Relaxed structures: Cmcm ZrSi2(001) on P63/mmc Hf(10-11)

2 cells of ZrSi2(001) on 3 of Hf(10-11), with [100] along [1-10-1]; the film is strained by +3.9% and −3.5% in the plane and −0.1% along its normal. The learned potential PET-MAD placed the film on the substrate, for up to three pairs of terminations. DFT then relaxed up to 6 Å on each side of the interface, with the rest of the substrate held and the rest of the film rigid, and the same atoms of each slab alone.

The interface (30 Hf, 28 Si and 14 Zr atoms), relaxed in r2SCAN+rVV10:
72
Lattice="-4.7741 -5.7287 0 4.7741 -5.7287 0 0 0 38.4" pbc="T T F"
Hf 0.001 -10.298 7.659
Hf -1.591 -4.57 7.659
Hf 1.592 -4.57 7.659
Hf -3.187 -7.151 8.026
Hf -0.004 -7.151 8.026
Hf 3.179 -7.151 8.026
Hf -1.589 -9.029 9.91
Hf 1.594 -9.029 9.91
Hf 0.003 -3.3 9.91
Hf -1.594 -5.935 10.383
Hf 1.588 -5.935 10.383
Hf -0.003 -0.206 10.383
Hf 0 -7.722 12.397
Hf -1.591 -1.994 12.397
Hf 1.591 -1.994 12.397
Hf -3.183 -4.637 12.8
Hf 0 -4.637 12.8
Hf 3.183 -4.637 12.8
Hf -1.587 -6.414 14.828
Hf 0.003 -0.646 14.785
Hf 1.652 -6.401 14.915
Hf 1.61 -3.345 15.146
Hf -0.077 -9.047 15.225
Hf -1.607 -3.327 15.156
Hf -3.144 -5.054 17.194
Hf 0.01 -5.073 17.194
Hf -1.795 -7.755 17.531
Hf -0.161 -2.04 17.455
Hf 3.263 -5.016 17.659
Hf 1.315 -7.728 17.799
Si 1.431 -3.64 19.328
Si 0.467 -9.657 19.483
Si 2.999 -6.792 19.599
Si -0.606 -6.437 19.635
Zr -1.397 -3.774 19.768
Zr -3.719 -6.598 19.861
Si 0.488 -4.96 21.425
Si -1.839 -7.828 21.454
Zr 1.055 -7.687 21.496
Zr 3.384 -4.805 21.476
Si -3.162 -4.684 21.538
Si -0.713 -1.877 21.558
Si 2.811 -6.689 23.345
Si -0.719 -6.465 23.301
Si 1.658 -3.596 23.315
Si 0.394 -9.551 23.354
Zr -3.648 -6.62 23.356
Zr -1.286 -3.764 23.371
Si -1.892 -7.851 25.177
Zr 1.009 -7.685 25.178
Si 0.495 -4.987 25.177
Zr 3.395 -4.82 25.178
Si -3.058 -4.73 25.178
Si -0.671 -1.866 25.178
Si 0.414 -9.567 27.013
Si 2.801 -6.702 27.013
Zr -3.637 -6.633 26.986
Si -0.735 -6.473 26.969
Zr -1.25 -3.768 26.986
Si 1.652 -3.608 26.969
Si -3.071 -4.709 28.826
Si -0.684 -1.844 28.826
Si -1.905 -7.853 28.861
Zr 1.037 -7.687 28.886
Si 0.482 -4.989 28.861
Zr 3.424 -4.822 28.886
Si -0.805 -6.422 30.504
Si 1.582 -3.557 30.504
Zr -3.645 -6.597 30.589
Zr -1.258 -3.733 30.589
Si 0.692 -9.655 30.806
Si 3.079 -6.791 30.806

The strained slab of Cmcm ZrSi2(001) alone (28 Si and 14 Zr atoms), relaxed in r2SCAN+rVV10:
42
Lattice="-4.7741 -5.7287 0 4.7741 -5.7287 0 0 0 25.6" pbc="T T F"
Si 0.674 -9.652 7.19
Si 3.061 -6.788 7.19
Zr -3.69 -6.587 7.363
Si -0.8 -6.426 7.411
Zr -1.303 -3.723 7.363
Si 1.587 -3.562 7.411
Si -1.931 -7.85 9.056
Zr 1.061 -7.679 9.08
Si 0.456 -4.986 9.056
Zr 3.448 -4.814 9.08
Si -3.05 -4.731 9.144
Si -0.663 -1.866 9.144
Si 0.448 -9.555 10.944
Si 2.835 -6.691 10.944
Zr -3.655 -6.605 10.979
Si -0.734 -6.455 10.952
Zr -1.267 -3.741 10.979
Si 1.653 -3.591 10.952
Si -1.897 -7.829 12.8
Zr 1.003 -7.662 12.801
Si 0.49 -4.964 12.8
Zr 3.39 -4.798 12.801
Si -3.063 -4.707 12.801
Si -0.676 -1.843 12.801
Si 0.409 -9.544 14.635
Si 2.796 -6.68 14.635
Zr -3.642 -6.61 14.608
Si -0.74 -6.45 14.592
Zr -1.255 -3.746 14.608
Si 1.647 -3.586 14.592
Si -3.077 -4.686 16.448
Si -0.69 -1.822 16.448
Si -1.91 -7.831 16.483
Zr 1.032 -7.664 16.508
Si 0.477 -4.966 16.483
Zr 3.419 -4.8 16.508
Si -0.81 -6.399 18.127
Si 1.577 -3.535 18.127
Zr -3.65 -6.575 18.211
Zr -1.263 -3.71 18.211
Si 0.687 -9.633 18.429
Si 3.074 -6.768 18.429
